Relaxed structures from a DFT study of SiF4 adsorbed on Mo(111)

They can include metastable forms and reference structures, such as a clean host or a free molecule. Learned potentials proposed many of the starting structures, and made any amorphous part.

A slab (F4Mo84Si), relaxed in rev-vdW-DF2 with the first 42 atoms held:
89
Lattice="11.7814 0 0 -5.8907 10.203 0 0 0 27.5" pbc="T T F"
Mo 9.257 0.486 6
Mo 1.683 1.943 6
Mo 5.891 3.401 6
Mo -1.683 4.859 6
Mo 2.525 6.316 6
Mo 6.732 7.774 6
Mo -0.841 9.231 6
Mo 6.732 0.972 6.909
Mo -0.841 2.429 6.909
Mo 3.366 3.887 6.909
Mo 7.574 5.344 6.909
Mo 0 6.802 6.909
Mo 4.208 8.26 6.909
Mo -3.366 9.717 6.909
Mo 0 0 7.818
Mo 4.208 1.458 7.818
Mo 8.415 2.915 7.818
Mo 0.842 4.373 7.818
Mo 5.049 5.83 7.818
Mo -2.525 7.288 7.818
Mo 1.683 8.745 7.818
Mo 9.257 0.486 8.727
Mo 1.683 1.943 8.727
Mo 5.891 3.401 8.727
Mo -1.683 4.859 8.727
Mo 2.525 6.316 8.727
Mo 6.732 7.774 8.727
Mo -0.841 9.231 8.727
Mo 6.732 0.972 9.636
Mo -0.841 2.429 9.636
Mo 3.366 3.887 9.636
Mo 7.574 5.344 9.636
Mo 0 6.802 9.636
Mo 4.208 8.26 9.636
Mo -3.366 9.717 9.636
Mo 0 0 10.545
Mo 4.208 1.458 10.545
Mo 8.415 2.915 10.545
Mo 0.842 4.373 10.545
Mo 5.049 5.83 10.545
Mo -2.525 7.288 10.545
Mo 1.683 8.745 10.545
Mo 9.257 0.487 11.466
Mo 1.683 1.944 11.466
Mo 5.891 3.402 11.465
Mo -1.683 4.859 11.466
Mo 2.525 6.317 11.465
Mo 6.733 7.775 11.466
Mo -0.841 9.232 11.466
Mo 6.73 0.967 12.403
Mo -0.844 2.425 12.403
Mo 3.364 3.882 12.399
Mo 7.572 5.34 12.403
Mo -0.002 6.797 12.403
Mo 4.206 8.255 12.403
Mo -3.368 9.713 12.403
Mo 4.203 1.456 13.284
Mo 8.411 2.914 13.288
Mo 0.836 4.372 13.284
Mo 5.045 5.83 13.284
Mo -2.53 7.287 13.288
Mo 1.678 8.745 13.288
Mo 5.885 10.202 13.288
Mo 9.249 0.484 14.303
Mo 1.674 1.94 14.297
Mo 5.885 3.398 14.298
Mo -1.69 4.857 14.302
Mo 2.516 6.316 14.297
Mo 6.724 7.771 14.302
Mo -0.85 9.23 14.302
Mo 6.723 0.97 15.024
Mo -0.845 2.428 15.024
Mo 3.36 3.884 15.009
Mo 7.564 5.341 15.024
Mo -0.005 6.796 15.024
Mo 4.201 8.253 15.024
Mo -3.372 9.717 15.024
Mo 4.199 1.452 15.746
Mo 8.407 2.911 15.74
Mo 0.829 4.369 15.746
Mo 5.04 5.826 15.745
Mo -2.534 7.284 15.74
Mo 1.673 8.742 15.74
Mo 5.88 10.198 15.74
F 1.823 4.146 18.534
F 3.796 2.443 18.552
F 4.284 5.003 18.569
Si 3.296 3.862 19.039
F 3.272 3.855 20.612

A slab (F4Mo84Si), relaxed in rev-vdW-DF2 with the first 42 atoms held:
89
Lattice="11.7814 0 0 -5.8907 10.203 0 0 0 27.5" pbc="T T F"
Mo 9.257 0.486 6
Mo 1.683 1.943 6
Mo 5.891 3.401 6
Mo -1.683 4.859 6
Mo 2.525 6.316 6
Mo 6.732 7.774 6
Mo -0.841 9.231 6
Mo 6.732 0.972 6.909
Mo -0.841 2.429 6.909
Mo 3.366 3.887 6.909
Mo 7.574 5.344 6.909
Mo 0 6.802 6.909
Mo 4.208 8.26 6.909
Mo -3.366 9.717 6.909
Mo 0 0 7.818
Mo 4.208 1.458 7.818
Mo 8.415 2.915 7.818
Mo 0.842 4.373 7.818
Mo 5.049 5.83 7.818
Mo -2.525 7.288 7.818
Mo 1.683 8.745 7.818
Mo 9.257 0.486 8.727
Mo 1.683 1.943 8.727
Mo 5.891 3.401 8.727
Mo -1.683 4.859 8.727
Mo 2.525 6.316 8.727
Mo 6.732 7.774 8.727
Mo -0.841 9.231 8.727
Mo 6.732 0.972 9.636
Mo -0.841 2.429 9.636
Mo 3.366 3.887 9.636
Mo 7.574 5.344 9.636
Mo 0 6.802 9.636
Mo 4.208 8.26 9.636
Mo -3.366 9.717 9.636
Mo 0 0 10.545
Mo 4.208 1.458 10.545
Mo 8.415 2.915 10.545
Mo 0.842 4.373 10.545
Mo 5.049 5.83 10.545
Mo -2.525 7.288 10.545
Mo 1.683 8.745 10.545
Mo 9.257 0.487 11.465
Mo 1.683 1.944 11.465
Mo 5.891 3.402 11.465
Mo -1.683 4.859 11.465
Mo 2.525 6.317 11.466
Mo 6.733 7.774 11.465
Mo -0.841 9.232 11.465
Mo 6.73 0.967 12.401
Mo -0.843 2.425 12.401
Mo 3.364 3.883 12.404
Mo 7.572 5.34 12.401
Mo -0.001 6.797 12.404
Mo 4.205 8.254 12.404
Mo -3.368 9.713 12.403
Mo 4.203 1.457 13.287
Mo 8.41 2.914 13.287
Mo 0.836 4.372 13.285
Mo 5.044 5.829 13.285
Mo -2.529 7.287 13.287
Mo 1.678 8.745 13.285
Mo 5.885 10.202 13.287
Mo 9.249 0.484 14.3
Mo 1.675 1.941 14.3
Mo 5.884 3.4 14.3
Mo -1.689 4.856 14.3
Mo 2.517 6.314 14.302
Mo 6.726 7.771 14.3
Mo -0.849 9.23 14.3
Mo 6.726 0.969 15.022
Mo -0.848 2.426 15.022
Mo 3.36 3.884 15.023
Mo 7.568 5.341 15.022
Mo -0.006 6.799 15.023
Mo 4.201 8.256 15.022
Mo -3.372 9.714 15.023
Mo 4.197 1.456 15.739
Mo 8.406 2.911 15.74
Mo 0.824 4.359 15.746
Mo 5.052 5.824 15.745
Mo -2.531 7.283 15.739
Mo 1.669 8.753 15.746
Mo 5.879 10.197 15.739
F 1.507 5.19 18.45
F 3.973 6.017 18.465
F 2.023 7.739 18.453
Si 2.498 6.315 18.951
F 2.488 6.314 20.524

A slab (F4Mo84Si), relaxed in rev-vdW-DF2 with the first 42 atoms held:
89
Lattice="11.7814 0 0 -5.8907 10.203 0 0 0 27.5" pbc="T T F"
Mo 9.257 0.486 6
Mo 1.683 1.943 6
Mo 5.891 3.401 6
Mo -1.683 4.859 6
Mo 2.525 6.316 6
Mo 6.732 7.774 6
Mo -0.841 9.231 6
Mo 6.732 0.972 6.909
Mo -0.841 2.429 6.909
Mo 3.366 3.887 6.909
Mo 7.574 5.344 6.909
Mo 0 6.802 6.909
Mo 4.208 8.26 6.909
Mo -3.366 9.717 6.909
Mo 0 0 7.818
Mo 4.208 1.458 7.818
Mo 8.415 2.915 7.818
Mo 0.842 4.373 7.818
Mo 5.049 5.83 7.818
Mo -2.525 7.288 7.818
Mo 1.683 8.745 7.818
Mo 9.257 0.486 8.727
Mo 1.683 1.943 8.727
Mo 5.891 3.401 8.727
Mo -1.683 4.859 8.727
Mo 2.525 6.316 8.727
Mo 6.732 7.774 8.727
Mo -0.841 9.231 8.727
Mo 6.732 0.972 9.636
Mo -0.841 2.429 9.636
Mo 3.366 3.887 9.636
Mo 7.574 5.344 9.636
Mo 0 6.802 9.636
Mo 4.208 8.26 9.636
Mo -3.366 9.717 9.636
Mo 0 0 10.545
Mo 4.208 1.458 10.545
Mo 8.415 2.915 10.545
Mo 0.842 4.373 10.545
Mo 5.049 5.83 10.545
Mo -2.525 7.288 10.545
Mo 1.683 8.745 10.545
Mo 9.257 0.487 11.465
Mo 1.683 1.944 11.465
Mo 5.891 3.402 11.465
Mo -1.683 4.859 11.465
Mo 2.525 6.317 11.466
Mo 6.733 7.774 11.465
Mo -0.841 9.232 11.465
Mo 6.73 0.967 12.401
Mo -0.843 2.425 12.401
Mo 3.364 3.883 12.404
Mo 7.572 5.34 12.401
Mo -0.001 6.798 12.404
Mo 4.205 8.254 12.404
Mo -3.368 9.713 12.403
Mo 4.203 1.457 13.287
Mo 8.41 2.914 13.287
Mo 0.836 4.372 13.284
Mo 5.044 5.829 13.284
Mo -2.529 7.287 13.287
Mo 1.678 8.745 13.285
Mo 5.885 10.202 13.287
Mo 9.248 0.483 14.3
Mo 1.675 1.941 14.301
Mo 5.884 3.4 14.301
Mo -1.69 4.856 14.3
Mo 2.517 6.314 14.302
Mo 6.726 7.771 14.301
Mo -0.849 9.23 14.301
Mo 6.726 0.969 15.022
Mo -0.848 2.426 15.022
Mo 3.36 3.885 15.023
Mo 7.568 5.341 15.022
Mo -0.005 6.799 15.023
Mo 4.201 8.256 15.022
Mo -3.372 9.714 15.023
Mo 4.197 1.457 15.739
Mo 8.406 2.911 15.74
Mo 0.824 4.359 15.745
Mo 5.052 5.824 15.746
Mo -2.531 7.283 15.739
Mo 1.669 8.753 15.746
Mo 5.879 10.197 15.739
F 1.525 5.18 18.464
F 3.983 6.029 18.452
F 2.018 7.734 18.451
Si 2.51 6.316 18.95
F 2.515 6.324 20.523

A slab (F4Mo84Si), relaxed in rev-vdW-DF2 with the first 42 atoms held:
89
Lattice="11.7814 0 0 -5.8907 10.203 0 0 0 27.5" pbc="T T F"
Mo 9.257 0.486 6
Mo 1.683 1.943 6
Mo 5.891 3.401 6
Mo -1.683 4.859 6
Mo 2.525 6.316 6
Mo 6.732 7.774 6
Mo -0.841 9.231 6
Mo 6.732 0.972 6.909
Mo -0.841 2.429 6.909
Mo 3.366 3.887 6.909
Mo 7.574 5.344 6.909
Mo 0 6.802 6.909
Mo 4.208 8.26 6.909
Mo -3.366 9.717 6.909
Mo 0 0 7.818
Mo 4.208 1.458 7.818
Mo 8.415 2.915 7.818
Mo 0.842 4.373 7.818
Mo 5.049 5.83 7.818
Mo -2.525 7.288 7.818
Mo 1.683 8.745 7.818
Mo 9.257 0.486 8.727
Mo 1.683 1.943 8.727
Mo 5.891 3.401 8.727
Mo -1.683 4.859 8.727
Mo 2.525 6.316 8.727
Mo 6.732 7.774 8.727
Mo -0.841 9.231 8.727
Mo 6.732 0.972 9.636
Mo -0.841 2.429 9.636
Mo 3.366 3.887 9.636
Mo 7.574 5.344 9.636
Mo 0 6.802 9.636
Mo 4.208 8.26 9.636
Mo -3.366 9.717 9.636
Mo 0 0 10.545
Mo 4.208 1.458 10.545
Mo 8.415 2.915 10.545
Mo 0.842 4.373 10.545
Mo 5.049 5.83 10.545
Mo -2.525 7.288 10.545
Mo 1.683 8.745 10.545
Mo 9.257 0.487 11.466
Mo 1.683 1.944 11.465
Mo 5.891 3.402 11.465
Mo -1.683 4.859 11.465
Mo 2.525 6.317 11.465
Mo 6.733 7.775 11.466
Mo -0.841 9.232 11.466
Mo 6.73 0.967 12.403
Mo -0.844 2.425 12.403
Mo 3.364 3.882 12.398
Mo 7.572 5.34 12.403
Mo -0.002 6.797 12.403
Mo 4.206 8.255 12.403
Mo -3.367 9.713 12.403
Mo 4.203 1.456 13.284
Mo 8.411 2.914 13.288
Mo 0.836 4.372 13.284
Mo 5.045 5.83 13.284
Mo -2.53 7.287 13.288
Mo 1.678 8.745 13.288
Mo 5.885 10.202 13.288
Mo 9.249 0.484 14.304
Mo 1.674 1.94 14.297
Mo 5.886 3.398 14.297
Mo -1.69 4.857 14.302
Mo 2.516 6.316 14.297
Mo 6.724 7.771 14.302
Mo -0.85 9.23 14.302
Mo 6.723 0.971 15.024
Mo -0.844 2.428 15.024
Mo 3.36 3.883 15.008
Mo 7.564 5.341 15.024
Mo -0.004 6.796 15.024
Mo 4.201 8.253 15.024
Mo -3.372 9.717 15.024
Mo 4.199 1.452 15.746
Mo 8.407 2.911 15.74
Mo 0.831 4.369 15.746
Mo 5.04 5.826 15.746
Mo -2.534 7.284 15.74
Mo 1.673 8.742 15.74
Mo 5.881 10.198 15.74
F 3.837 2.439 18.54
F 1.866 4.145 18.548
F 4.329 4.998 18.548
Si 3.345 3.859 19.031
F 3.347 3.853 20.605

A slab (F4Mo84Si), relaxed in rev-vdW-DF2 with the first 42 atoms held:
89
Lattice="11.7814 0 0 -5.8907 10.203 0 0 0 27.5" pbc="T T F"
Mo 9.257 0.486 6
Mo 1.683 1.943 6
Mo 5.891 3.401 6
Mo -1.683 4.859 6
Mo 2.525 6.316 6
Mo 6.732 7.774 6
Mo -0.841 9.231 6
Mo 6.732 0.972 6.909
Mo -0.841 2.429 6.909
Mo 3.366 3.887 6.909
Mo 7.574 5.344 6.909
Mo 0 6.802 6.909
Mo 4.208 8.26 6.909
Mo -3.366 9.717 6.909
Mo 0 0 7.818
Mo 4.208 1.458 7.818
Mo 8.415 2.915 7.818
Mo 0.842 4.373 7.818
Mo 5.049 5.83 7.818
Mo -2.525 7.288 7.818
Mo 1.683 8.745 7.818
Mo 9.257 0.486 8.727
Mo 1.683 1.943 8.727
Mo 5.891 3.401 8.727
Mo -1.683 4.859 8.727
Mo 2.525 6.316 8.727
Mo 6.732 7.774 8.727
Mo -0.841 9.231 8.727
Mo 6.732 0.972 9.636
Mo -0.841 2.429 9.636
Mo 3.366 3.887 9.636
Mo 7.574 5.344 9.636
Mo 0 6.802 9.636
Mo 4.208 8.26 9.636
Mo -3.366 9.717 9.636
Mo 0 0 10.545
Mo 4.208 1.458 10.545
Mo 8.415 2.915 10.545
Mo 0.842 4.373 10.545
Mo 5.049 5.83 10.545
Mo -2.525 7.288 10.545
Mo 1.683 8.745 10.545
Mo 9.258 0.486 11.465
Mo 1.683 1.944 11.466
Mo 5.891 3.402 11.465
Mo -1.682 4.86 11.466
Mo 2.525 6.316 11.466
Mo 6.732 7.774 11.466
Mo -0.841 9.232 11.465
Mo 6.731 0.967 12.399
Mo -0.844 2.425 12.403
Mo 3.364 3.882 12.403
Mo 7.572 5.34 12.403
Mo -0.001 6.797 12.403
Mo 4.205 8.254 12.403
Mo -3.368 9.713 12.403
Mo 11.777 -0.001 13.288
Mo 4.202 1.457 13.284
Mo 8.411 2.915 13.284
Mo 0.836 4.372 13.288
Mo 5.044 5.83 13.288
Mo -2.53 7.287 13.288
Mo 1.678 8.744 13.284
Mo 9.252 0.483 14.297
Mo 1.676 1.942 14.302
Mo 5.882 3.401 14.297
Mo -1.691 4.856 14.302
Mo 2.516 6.315 14.302
Mo 6.724 7.772 14.304
Mo -0.851 9.228 14.297
Mo 6.726 0.969 15.009
Mo -0.851 2.426 15.024
Mo 3.362 3.881 15.024
Mo 7.567 5.338 15.024
Mo -0.006 6.802 15.024
Mo 4.198 8.258 15.024
Mo -3.369 9.716 15.024
Mo 4.196 1.454 15.746
Mo 8.406 2.911 15.746
Mo 0.832 4.369 15.74
Mo 5.039 5.827 15.74
Mo -2.535 7.282 15.74
Mo 1.674 8.741 15.746
Mo 5.883 10.199 15.74
F 5.217 1.26 18.546
F 7.681 2.111 18.542
F 1.296 9.755 18.557
Si 6.695 0.977 19.034
F 6.694 0.988 20.608
